Relaxed surfaces of VNi20B6Al2 (Fm-3m)

Miller indices refer to the conventional cell with roughly a = 10.4 Å. A slab's termination, or an adsorbate's site, needn't be the most stable one. Unless it was free, the lattice is the bulk crystal's, which may come from another functional.

A (111) slab (4 Al, 12 B, 40 Ni and 2 V atoms), relaxed in RPBE:
58
Lattice="7.4756 0 0 -3.7378 6.4741 0 0 0 25.3362" pbc="T T F"
Ni -1.736 3.314 7.383
Ni 1.736 3.314 7.383
Ni 0 6.321 7.383
Ni 1.277 0.737 7.535
Ni 6.198 0.737 7.535
Ni 3.738 4.999 7.535
B 0 2.341 7.927
B -1.711 5.304 7.927
B 1.711 5.304 7.927
Al 3.738 2.158 8.149
Ni 0 4.316 8.734
V 0 0 9.546
Ni 2.515 0.006 9.617
Ni 4.961 0.006 9.617
Ni 1.263 2.175 9.617
Ni 6.213 2.175 9.617
Ni 2.486 4.293 9.617
Ni 4.99 4.293 9.617
Ni 3.738 2.158 10.567
Al 0 4.316 11.16
B 2.033 1.174 11.282
B 5.442 1.174 11.282
B 3.738 4.126 11.282
Ni 0 1.454 11.671
Ni -2.479 5.747 11.671
Ni 2.479 5.747 11.671
Ni 3.738 0.124 11.958
Ni 1.977 3.175 11.958
Ni 5.499 3.175 11.958
Ni 1.977 1.141 13.378
Ni 5.499 1.141 13.378
Ni 3.738 4.192 13.378
Ni 0 2.862 13.665
Ni -1.259 5.043 13.665
Ni 1.259 5.043 13.665
B 3.738 0.19 14.054
B 2.033 3.142 14.054
B 5.442 3.142 14.054
Al 0 0 14.176
Ni 3.738 2.158 14.769
Ni 2.486 0.023 15.719
Ni 4.99 0.023 15.719
Ni 1.263 2.141 15.719
Ni 6.213 2.141 15.719
Ni 2.515 4.31 15.719
Ni 4.961 4.31 15.719
V 0 4.316 15.79
Ni 0 0 16.602
Al 3.738 2.158 17.187
B 0 1.975 17.409
B -2.027 5.486 17.409
B 2.027 5.486 17.409
Ni -1.277 3.579 17.801
Ni 1.277 3.579 17.801
Ni 0 5.791 17.801
Ni 1.736 1.002 17.953
Ni 5.74 1.002 17.953
Ni 3.738 4.47 17.953

A (111) slab with H added as an adsorbate (4 Al, 12 B, 1 H, 40 Ni and 2 V atoms), relaxed in RPBE with the first 39 atoms held:
59
Lattice="7.4756 0 0 -3.7378 6.4741 0 0 0 25.3362" pbc="T T F"
Ni -1.736 3.314 6.133
Ni 1.736 3.314 6.133
Ni 0 6.321 6.133
Ni 1.277 0.737 6.285
Ni 6.198 0.737 6.285
Ni 3.738 4.999 6.285
B 0 2.341 6.677
B -1.711 5.304 6.677
B 1.711 5.304 6.677
Al 3.738 2.158 6.899
Ni 0 4.316 7.484
V 0 0 8.296
Ni 2.515 0.006 8.367
Ni 4.961 0.006 8.367
Ni 1.263 2.175 8.367
Ni 6.213 2.175 8.367
Ni 2.486 4.293 8.367
Ni 4.99 4.293 8.367
Ni 3.738 2.158 9.317
Al 0 4.316 9.91
B 2.033 1.174 10.032
B 5.442 1.174 10.032
B 3.738 4.126 10.032
Ni 0 1.454 10.421
Ni -2.479 5.747 10.421
Ni 2.479 5.747 10.421
Ni 3.738 0.124 10.708
Ni 1.977 3.175 10.708
Ni 5.499 3.175 10.708
Ni 1.977 1.141 12.128
Ni 5.499 1.141 12.128
Ni 3.738 4.192 12.128
Ni 0 2.862 12.415
Ni -1.259 5.043 12.415
Ni 1.259 5.043 12.415
B 3.738 0.19 12.804
B 2.033 3.142 12.804
B 5.442 3.142 12.804
Al 0 0 12.926
Ni 3.738 2.158 13.519
Ni 2.49 0.023 14.473
Ni 4.986 0.024 14.473
Ni 1.265 2.144 14.473
Ni 6.211 2.144 14.473
V 0 4.316 14.498
Ni 2.513 4.306 14.473
Ni 4.962 4.306 14.473
Ni 0 0 15.341
Al 3.738 2.158 15.941
B 0 1.956 16.144
B -2.044 5.496 16.144
B 2.044 5.496 16.144
Ni -1.254 3.592 16.573
Ni 1.254 3.592 16.573
Ni 0 5.764 16.573
Ni 1.735 1.002 16.698
Ni 5.741 1.002 16.698
Ni 3.738 4.471 16.698
H 0 4.316 17.512

A (111) slab with H added as an adsorbate (4 Al, 12 B, 1 H, 40 Ni and 2 V atoms), relaxed in RPBE with the first 39 atoms held:
59
Lattice="7.4756 0 0 -3.7378 6.4741 0 0 0 25.3362" pbc="T T F"
Ni -1.736 3.314 6.133
Ni 1.736 3.314 6.133
Ni 0 6.321 6.133
Ni 1.277 0.737 6.285
Ni 6.198 0.737 6.285
Ni 3.738 4.999 6.285
B 0 2.341 6.677
B -1.711 5.304 6.677
B 1.711 5.304 6.677
Al 3.738 2.158 6.899
Ni 0 4.316 7.484
V 0 0 8.296
Ni 2.515 0.006 8.367
Ni 4.961 0.006 8.367
Ni 1.263 2.175 8.367
Ni 6.213 2.175 8.367
Ni 2.486 4.293 8.367
Ni 4.99 4.293 8.367
Ni 3.738 2.158 9.317
Al 0 4.316 9.91
B 2.033 1.174 10.032
B 5.442 1.174 10.032
B 3.738 4.126 10.032
Ni 0 1.454 10.421
Ni -2.479 5.747 10.421
Ni 2.479 5.747 10.421
Ni 3.738 0.124 10.708
Ni 1.977 3.175 10.708
Ni 5.499 3.175 10.708
Ni 1.977 1.141 12.128
Ni 5.499 1.141 12.128
Ni 3.738 4.192 12.128
Ni 0 2.862 12.415
Ni -1.259 5.043 12.415
Ni 1.259 5.043 12.415
B 3.738 0.19 12.804
B 2.033 3.142 12.804
B 5.442 3.142 12.804
Al 0 0 12.926
Ni 3.735 2.159 13.526
Ni 2.469 0.02 14.44
Ni 4.985 0.035 14.469
Ni 6.212 2.147 14.473
Ni 1.271 2.152 14.48
Ni 2.512 4.326 14.472
Ni 4.955 4.313 14.462
V -0.001 4.333 14.564
Ni 0.013 0.025 15.353
Al 3.74 2.198 15.935
B -2.027 5.49 16.137
B 0.009 1.984 16.162
B 2.002 5.505 16.157
Ni -1.292 3.583 16.556
Ni 1.268 3.598 16.559
Ni -0.015 5.834 16.612
Ni 1.772 1.001 16.723
Ni 5.757 1.021 16.714
Ni 3.728 4.505 16.702
H 3.243 0.803 17.459

A (111) slab with H added as an adsorbate (4 Al, 12 B, 1 H, 40 Ni and 2 V atoms), relaxed in RPBE with the first 39 atoms held:
59
Lattice="7.4756 0 0 -3.7378 6.4741 0 0 0 25.3362" pbc="T T F"
Ni -1.736 3.314 6.133
Ni 1.736 3.314 6.133
Ni 0 6.321 6.133
Ni 1.277 0.737 6.285
Ni 6.198 0.737 6.285
Ni 3.738 4.999 6.285
B 0 2.341 6.677
B -1.711 5.304 6.677
B 1.711 5.304 6.677
Al 3.738 2.158 6.899
Ni 0 4.316 7.484
V 0 0 8.296
Ni 2.515 0.006 8.367
Ni 4.961 0.006 8.367
Ni 1.263 2.175 8.367
Ni 6.213 2.175 8.367
Ni 2.486 4.293 8.367
Ni 4.99 4.293 8.367
Ni 3.738 2.158 9.317
Al 0 4.316 9.91
B 2.033 1.174 10.032
B 5.442 1.174 10.032
B 3.738 4.126 10.032
Ni 0 1.454 10.421
Ni -2.479 5.747 10.421
Ni 2.479 5.747 10.421
Ni 3.738 0.124 10.708
Ni 1.977 3.175 10.708
Ni 5.499 3.175 10.708
Ni 1.977 1.141 12.128
Ni 5.499 1.141 12.128
Ni 3.738 4.192 12.128
Ni 0 2.862 12.415
Ni -1.259 5.043 12.415
Ni 1.259 5.043 12.415
B 3.738 0.19 12.804
B 2.033 3.142 12.804
B 5.442 3.142 12.804
Al 0 0 12.926
Ni 3.741 2.156 13.54
Ni 2.487 0.025 14.479
Ni 4.992 0.018 14.454
Ni 1.265 2.141 14.463
Ni 6.218 2.142 14.454
Ni 2.516 4.308 14.463
Ni 4.959 4.308 14.479
V -0.005 4.319 14.576
Ni 7.447 0.016 15.341
Al 3.731 2.162 15.973
B -0.003 1.981 16.145
B 2.021 5.486 16.145
B -2.017 5.481 16.159
Ni -1.27 3.571 16.563
Ni 1.299 3.566 16.559
Ni 0.01 5.789 16.563
Ni 1.699 0.992 16.705
Ni 5.72 1.013 16.718
Ni 3.729 4.507 16.705
H 4.612 1.654 17.606

A (111) slab with OH added as an adsorbate (4 Al, 12 B, 1 H, 40 Ni, 1 O and 2 V atoms), relaxed in RPBE with the first 39 atoms held:
60
Lattice="7.4756 0 0 -3.7378 6.4741 0 0 0 25.3362" pbc="T T F"
Ni -1.736 3.314 6.133
Ni 1.736 3.314 6.133
Ni 0 6.321 6.133
Ni 1.277 0.737 6.285
Ni 6.198 0.737 6.285
Ni 3.738 4.999 6.285
B 0 2.341 6.677
B -1.711 5.304 6.677
B 1.711 5.304 6.677
Al 3.738 2.158 6.899
Ni 0 4.316 7.484
V 0 0 8.296
Ni 2.515 0.006 8.367
Ni 4.961 0.006 8.367
Ni 1.263 2.175 8.367
Ni 6.213 2.175 8.367
Ni 2.486 4.293 8.367
Ni 4.99 4.293 8.367
Ni 3.738 2.158 9.317
Al 0 4.316 9.91
B 2.033 1.174 10.032
B 5.442 1.174 10.032
B 3.738 4.126 10.032
Ni 0 1.454 10.421
Ni -2.479 5.747 10.421
Ni 2.479 5.747 10.421
Ni 3.738 0.124 10.708
Ni 1.977 3.175 10.708
Ni 5.499 3.175 10.708
Ni 1.977 1.141 12.128
Ni 5.499 1.141 12.128
Ni 3.738 4.192 12.128
Ni 0 2.862 12.415
Ni -1.259 5.043 12.415
Ni 1.259 5.043 12.415
B 3.738 0.19 12.804
B 2.033 3.142 12.804
B 5.442 3.142 12.804
Al 0 0 12.926
Ni 3.736 2.157 13.542
Ni 2.47 0.018 14.467
Ni 4.973 0.02 14.475
Ni 1.25 2.13 14.466
Ni 6.197 2.133 14.468
V -0.017 4.307 14.546
Ni 2.504 4.296 14.475
Ni 4.946 4.3 14.469
Ni 3.685 6.444 15.335
Al 3.595 2.078 15.94
B -0.005 1.98 16.126
B -2.025 5.478 16.127
B 2.034 5.491 16.179
Ni -1.214 3.614 16.562
Ni 1.286 3.579 16.551
Ni 0.005 5.798 16.552
Ni 1.633 0.942 16.721
Ni 5.754 0.991 16.748
Ni 3.734 4.49 16.747
O 4.492 2.583 17.608
H 4.093 2.35 18.465

A (111) slab with OH added as an adsorbate (4 Al, 12 B, 1 H, 40 Ni, 1 O and 2 V atoms), relaxed in RPBE with the first 39 atoms held:
60
Lattice="7.4756 0 0 -3.7378 6.4741 0 0 0 25.3362" pbc="T T F"
Ni -1.736 3.314 6.133
Ni 1.736 3.314 6.133
Ni 0 6.321 6.133
Ni 1.277 0.737 6.285
Ni 6.198 0.737 6.285
Ni 3.738 4.999 6.285
B 0 2.341 6.677
B -1.711 5.304 6.677
B 1.711 5.304 6.677
Al 3.738 2.158 6.899
Ni 0 4.316 7.484
V 0 0 8.296
Ni 2.515 0.006 8.367
Ni 4.961 0.006 8.367
Ni 1.263 2.175 8.367
Ni 6.213 2.175 8.367
Ni 2.486 4.293 8.367
Ni 4.99 4.293 8.367
Ni 3.738 2.158 9.317
Al 0 4.316 9.91
B 2.033 1.174 10.032
B 5.442 1.174 10.032
B 3.738 4.126 10.032
Ni 0 1.454 10.421
Ni -2.479 5.747 10.421
Ni 2.479 5.747 10.421
Ni 3.738 0.124 10.708
Ni 1.977 3.175 10.708
Ni 5.499 3.175 10.708
Ni 1.977 1.141 12.128
Ni 5.499 1.141 12.128
Ni 3.738 4.192 12.128
Ni 0 2.862 12.415
Ni -1.259 5.043 12.415
Ni 1.259 5.043 12.415
B 3.738 0.19 12.804
B 2.033 3.142 12.804
B 5.442 3.142 12.804
Al 0 0 12.926
Ni 3.737 2.153 13.505
Ni 1.271 2.133 14.438
Ni 2.473 0.007 14.47
Ni 4.974 0.024 14.501
Ni 6.206 2.124 14.466
Ni 2.503 4.313 14.46
Ni 4.946 4.284 14.476
V -0.041 4.296 14.616
Ni 7.45 0.004 15.342
Al 3.721 2.116 15.89
B 0.027 1.982 16.067
B -1.998 5.423 16.14
B 2.023 5.5 16.163
Ni 1.309 3.553 16.548
Ni 0 5.786 16.584
Ni 1.727 0.974 16.677
Ni -1.334 3.52 16.692
Ni 3.715 4.463 16.676
Ni 5.762 0.999 16.814
O 5.72 2.281 18.273
H 4.822 2.407 18.622

A (111) slab with OH added as an adsorbate (4 Al, 12 B, 1 H, 40 Ni, 1 O and 2 V atoms), relaxed in RPBE with the first 39 atoms held:
60
Lattice="7.4756 0 0 -3.7378 6.4741 0 0 0 25.3362" pbc="T T F"
Ni -1.736 3.314 6.133
Ni 1.736 3.314 6.133
Ni 0 6.321 6.133
Ni 1.277 0.737 6.285
Ni 6.198 0.737 6.285
Ni 3.738 4.999 6.285
B 0 2.341 6.677
B -1.711 5.304 6.677
B 1.711 5.304 6.677
Al 3.738 2.158 6.899
Ni 0 4.316 7.484
V 0 0 8.296
Ni 2.515 0.006 8.367
Ni 4.961 0.006 8.367
Ni 1.263 2.175 8.367
Ni 6.213 2.175 8.367
Ni 2.486 4.293 8.367
Ni 4.99 4.293 8.367
Ni 3.738 2.158 9.317
Al 0 4.316 9.91
B 2.033 1.174 10.032
B 5.442 1.174 10.032
B 3.738 4.126 10.032
Ni 0 1.454 10.421
Ni -2.479 5.747 10.421
Ni 2.479 5.747 10.421
Ni 3.738 0.124 10.708
Ni 1.977 3.175 10.708
Ni 5.499 3.175 10.708
Ni 1.977 1.141 12.128
Ni 5.499 1.141 12.128
Ni 3.738 4.192 12.128
Ni 0 2.862 12.415
Ni -1.259 5.043 12.415
Ni 1.259 5.043 12.415
B 3.738 0.19 12.804
B 2.033 3.142 12.804
B 5.442 3.142 12.804
Al 0 0 12.926
Ni 3.738 2.158 13.508
Ni 2.487 0.028 14.477
Ni 4.989 0.028 14.477
Ni 1.267 2.14 14.477
Ni 6.208 2.14 14.477
V 0 4.316 14.502
Ni 2.519 4.307 14.477
Ni 4.957 4.307 14.477
Ni 0 0 15.362
Al 3.738 2.158 15.877
B 0 1.966 16.165
B -2.035 5.491 16.165
B 2.035 5.491 16.165
Ni -1.246 3.596 16.524
Ni 1.246 3.596 16.524
Ni 0 5.755 16.524
Ni 1.714 0.99 16.744
Ni 5.761 0.99 16.744
Ni 3.738 4.495 16.744
O 3.738 2.158 17.751
H 3.738 2.158 18.719
